Relaxed crystal structures

ScW2Al4 (I4/mmm), relaxed in r2SCAN:
{"group": "I4/mmm", "cell": {"a": 6.604, "c": 5.289}, "sites": [["Sc", "2a", 0, 0, 0], ["W", "4d", 0, 0.5, 0.25], ["Al", "8h", 0.304, 0.304, 0]]}

ScW2Al4 (I4/mmm), relaxed in PBEsol:
{"group": "I4/mmm", "cell": {"a": 6.581, "c": 5.278}, "sites": [["Sc", "2a", 0, 0, 0], ["W", "4d", 0, 0.5, 0.25], ["Al", "8h", 0.3031, 0.3031, 0]]}

WZnAl2 (I-4m2), relaxed in r2SCAN:
{"group": "I-4m2", "cell": {"a": 3.703, "c": 8.457}, "sites": [["W", "2a", 0, 0, 0], ["Al", "2b", 0, 0, 0.5], ["Zn", "2c", 0, 0.5, 0.25], ["Al", "2d", 0, 0.5, 0.75]]}
